Relaxed surfaces of Ti2MoIn (Fm-3m)

Miller indices refer to the conventional cell with roughly a = 6.5 Å. A slab's termination, or an adsorbate's site, needn't be the most stable one. Unless it was free, the lattice is the bulk crystal's, which may come from another functional.

A (110) slab (7 In, 7 Mo and 14 Ti atoms), relaxed in r2SCAN:
28
Lattice="4.5917 0 0 0 6.4937 0 0 0 28.4752" pbc="T T F"
In 0 3.247 7.173
Ti 2.296 1.534 7.422
Ti 2.296 4.96 7.422
Mo 0 0 7.507
Ti 0 1.608 9.57
Mo 2.296 3.247 9.608
Ti 0 4.885 9.57
In 2.296 0 9.758
In 0 3.247 11.878
Mo 0 0 11.962
Ti 2.296 1.64 11.969
Ti 2.296 4.854 11.969
In 2.296 0 14.238
Ti 0 1.645 14.238
Mo 2.296 3.247 14.238
Ti 0 4.849 14.238
Mo 0 0 16.513
Ti 2.296 1.64 16.507
Ti 2.296 4.854 16.507
In 0 3.247 16.597
In 2.296 0 18.717
Ti 0 1.608 18.905
Mo 2.296 3.247 18.868
Ti 0 4.885 18.905
Mo 0 0 20.968
Ti 2.296 1.534 21.054
Ti 2.296 4.96 21.054
In 0 3.247 21.302

A (310) slab (10 In, 10 Mo and 20 Ti atoms), relaxed in r2SCAN:
40
Lattice="6.4937 0 0 0 10.2675 0 0 0 23.9407" pbc="T T F"
In 0 7.294 7.26
Ti 1.593 2.032 7.55
Ti 4.901 2.032 7.55
Mo 3.247 7.112 7.654
In 3.247 10.143 8.098
Ti 1.709 5.207 8.285
Ti 4.784 5.207 8.285
Mo 0 0.216 8.408
Mo 3.247 3.058 9.363
Ti 1.641 8.18 9.379
Ti 4.852 8.18 9.379
In 0 3.206 9.467
Ti 1.643 1.016 10.348
Ti 4.85 1.016 10.348
Mo 0 6.145 10.444
In 3.247 6.129 10.447
Ti 1.636 4.096 11.5
Ti 4.858 4.096 11.5
Mo 3.247 9.229 11.466
In 0 9.27 11.465
Ti 1.611 7.198 12.441
Ti 4.883 7.198 12.441
In 3.247 2.024 12.476
Mo 0 2.065 12.475
Mo 3.247 5.149 13.497
In 0 5.165 13.494
Ti 1.603 0.011 13.593
Ti 4.89 0.011 13.593
In 3.247 8.089 14.474
Ti 1.605 3.114 14.562
Ti 4.888 3.114 14.562
Mo 0 8.236 14.577
Mo 3.247 0.811 15.532
Ti 1.538 6.087 15.656
Ti 4.956 6.087 15.656
In 0 1.151 15.843
Mo 0 4.182 16.287
Ti 1.654 9.263 16.391
Ti 4.84 9.263 16.391
In 3.247 4 16.68

A (531) slab (20 In, 20 Mo and 40 Ti atoms), relaxed in r2SCAN:
80
Lattice="7.9531 0 0 2.651 15.6838 0 0 0 25.6764" pbc="T T F"
Mo 0.21 0.17 7.751
Ti 2.601 0.777 7.764
In 5.326 1.751 7.796
Ti 3.935 8.811 7.835
In 6.58 9.659 7.79
Ti 8.032 2.58 8.24
Ti 9.285 10.509 8.299
Mo 3.87 11.175 8.519
Mo 2.707 3.544 8.625
Ti 5.162 4.469 8.709
In 9.313 13.295 8.703
In 7.961 5.384 8.843
Ti 6.632 12.357 8.757
Ti 2.731 6.226 9.294
Ti 4.055 14.14 9.265
Mo 5.235 7.174 9.56
Mo 6.621 14.969 9.584
Ti 6.711 0.24 9.806
Ti 7.891 8.065 9.781
In 1.379 1.105 10.241
In 2.577 8.913 10.219
Ti 4.022 2.005 10.323
Ti 5.244 9.806 10.329
Mo 6.647 2.921 10.639
Mo 7.923 10.742 10.585
Ti 2.621 11.667 10.844
Ti 1.352 3.832 10.875
In 5.289 12.506 11.213
In 3.999 4.667 11.256
Ti 7.955 13.449 11.342
Ti 6.64 5.61 11.386
Mo 1.299 6.524 11.709
Mo 2.654 14.35 11.757
Ti 3.983 7.37 12.011
Ti 5.343 15.181 12.042
In 5.329 0.418 12.321
In 6.607 8.262 12.325
Ti 7.953 1.364 12.589
Ti 9.218 9.213 12.59
Mo 2.678 2.237 12.849
Mo 3.949 10.086 12.828
Ti 5.363 3.11 13.087
Ti 6.628 10.959 13.088
In 7.973 4.061 13.352
In 9.252 11.905 13.355
Ti 3.935 12.826 13.634
Ti 2.645 4.953 13.665
Mo 6.624 13.656 13.919
Mo 5.328 5.799 13.968
Ti 7.941 6.713 14.291
Ti 9.277 14.558 14.334
In 2.628 7.656 14.42
In 3.989 15.501 14.463
Ti 4.006 0.656 14.832
Ti 5.276 8.491 14.801
Mo 7.934 9.402 15.038
Mo 6.658 1.581 15.092
Ti 1.384 2.517 15.348
Ti 2.606 10.317 15.353
In 5.248 11.218 15.436
In 4.051 3.41 15.457
Ti 6.69 4.258 15.895
Ti 7.87 12.083 15.87
Mo 1.392 5.149 16.116
Mo 2.657 13.038 16.092
Ti 3.896 6.097 16.382
Ti 5.224 13.867 16.411
In 6.62 6.939 16.834
Ti 2.647 15.649 16.919
Ti 1.466 7.854 16.968
In 7.919 14.711 16.973
Mo 3.921 8.779 17.052
Mo 2.757 1.148 17.157
Ti 5.295 1.814 17.378
Ti 6.549 9.743 17.436
Ti 2.693 3.512 17.841
In 8.001 2.664 17.887
In 9.255 10.572 17.88
Ti 4.027 11.546 17.913
Mo 6.418 12.153 17.926

A (331) slab (14 In, 14 Mo and 28 Ti atoms), relaxed in r2SCAN:
56
Lattice="9.1835 0 0 2.2959 10.0075 0 0 0 25.1283" pbc="T T F"
In 4.738 2.997 7.4
Ti 2.293 1.519 7.878
Ti 7.361 1.792 7.875
Mo 9.106 0.043 8.336
Mo 4.365 0.155 8.266
Ti 4.576 8.562 8.514
Ti 9.174 8.594 8.518
In 2.253 6.829 8.599
In 6.893 6.858 8.615
Ti 9.165 5.162 9.198
Ti 4.583 5.291 9.24
Mo 2.333 3.72 9.625
Mo 6.91 3.688 9.661
Ti 4.539 2.143 10.023
Ti 9.232 2.208 9.965
In 6.89 0.645 10.403
In 2.284 0.539 10.484
Ti 2.265 8.944 10.61
Ti 6.887 8.962 10.623
Mo 4.592 7.342 11.016
Mo 9.169 7.345 10.97
Ti 2.306 5.76 11.298
Ti 6.903 5.776 11.305
In 4.62 4.276 11.929
In 9.184 4.273 11.912
Ti 2.31 2.718 12.172
Ti 6.902 2.686 12.255
Mo 4.587 1.056 12.561
Mo 9.188 1.051 12.568
Ti 9.169 9.428 12.873
Ti 4.578 9.397 12.956
In 2.268 7.839 13.199
In 6.887 7.841 13.216
Ti 9.168 6.339 13.824
Ti 4.582 6.354 13.83
Mo 2.295 4.772 14.112
Mo 6.902 4.769 14.158
Ti 4.623 3.17 14.519
Ti 9.184 3.152 14.505
In 2.308 1.568 14.645
In 6.886 1.462 14.725
Ti 2.348 9.971 15.106
Ti 6.839 9.906 15.164
Mo 4.554 8.395 15.503
Mo 9.161 8.426 15.467
Ti 2.304 6.823 15.889
Ti 6.906 6.952 15.931
In 4.635 5.286 16.53
In 9.178 5.256 16.513
Ti 6.897 3.52 16.61
Ti 2.311 3.552 16.614
Mo 4.669 2.064 16.792
Mo 9.41 1.952 16.862
Ti 6.414 0.315 17.254
Ti 2.298 0.588 17.25
In 2.15 9.117 17.728

A (531) slab (10 In, 10 Mo and 20 Ti atoms), relaxed in r2SCAN with the first 16 atoms held:
40
Lattice="7.9531 0 0 -1.3255 7.8419 0 0 0 25.402" pbc="T T F"
Mo 3.977 6.049 10.643
Ti 3.977 0.672 10.917
In 2.651 3.137 11.192
Ti 1.326 5.601 11.466
Mo 1.326 0.224 11.741
Ti 0 2.689 12.015
In 6.628 5.153 12.289
Ti 5.302 7.618 12.564
Mo 5.302 2.241 12.838
Ti 3.977 4.705 13.113
In 2.651 7.17 13.387
Ti 2.651 1.792 13.661
Mo 1.326 4.257 13.936
Ti 0 6.722 14.21
In 0 1.344 14.485
Ti 6.628 3.809 14.759
Mo 7.767 0.119 7.725
Ti 6.734 2.388 7.743
In 5.338 4.926 7.775
Ti 4.061 7.463 8.22
Mo 4.079 2.031 8.593
Ti 2.684 4.384 8.703
In 1.312 6.945 8.863
Ti 1.297 1.628 9.25
Mo 0.047 4.014 9.584
Ti 6.605 6.531 9.769
In 6.637 1.13 10.198
Ti 5.313 3.592 10.297
Mo 5.306 6.274 15.092
Ti 5.28 0.915 15.348
In 3.943 3.386 15.489
Ti 2.678 5.852 15.891
Mo 2.66 0.519 16.107
Ti 1.334 2.828 16.401
In 0.051 5.376 16.801
Ti 0.075 0.072 16.955
Mo 6.44 2.502 17.103
Ti 5.314 4.883 17.387
Ti 4.08 2.019 17.857
In 4.028 7.399 17.881

A (311) slab (14 In, 14 Mo and 28 Ti atoms), relaxed in r2SCAN:
56
Lattice="7.9531 0 0 2.651 8.7925 0 0 0 28.4055" pbc="T T F"
Mo 7.825 0.042 7.754
Ti 5.488 0.732 7.867
Ti 6.556 5.221 8.006
In 2.659 1.558 8.177
In 3.92 6.064 8.166
Ti 7.899 2.359 8.842
Ti 9.215 6.866 8.848
Mo 5.354 3.23 9.342
Mo 6.647 7.523 9.314
Ti 2.687 3.978 9.707
Ti 3.925 8.423 9.761
In 7.994 4.779 10.308
In 6.614 0.408 10.392
Ti 3.962 1.214 10.671
Ti 5.289 5.588 10.675
Mo 1.341 2.02 11.271
Mo 2.638 6.374 11.274
Ti 6.618 2.824 11.765
Ti 7.94 7.173 11.758
In 3.954 3.603 12.226
In 5.293 7.997 12.215
Ti 9.275 4.401 12.741
Ti 2.662 8.787 12.762
Mo 5.297 0.8 13.219
Mo 6.622 5.198 13.232
Ti 2.664 1.591 13.725
Ti 3.985 5.997 13.723
In 7.953 2.398 14.203
In 9.279 6.794 14.203
Ti 5.29 3.205 14.681
Ti 6.619 7.592 14.682
Mo 2.656 3.996 15.186
Mo 3.982 8.391 15.174
Ti 7.942 4.802 15.644
Ti 6.631 0.395 15.664
In 3.999 1.193 16.18
In 5.311 5.591 16.19
Ti 1.335 1.972 16.641
Ti 2.665 6.415 16.648
Mo 6.612 2.776 17.134
Mo 7.966 7.214 17.131
Ti 3.991 3.582 17.734
Ti 5.315 8.001 17.73
In 1.339 4.388 18.013
In 7.912 0.017 18.097
Ti 6.679 5.165 18.644
Ti 5.266 0.818 18.698
Mo 2.599 1.566 19.063
Mo 3.957 6.065 19.092
Ti 8.008 2.437 19.564
Ti 9.342 6.723 19.557
In 5.294 3.238 20.228
In 6.684 7.524 20.239
Ti 4.048 8.367 20.399
Ti 2.465 4.064 20.539
Mo 8.081 4.754 20.651
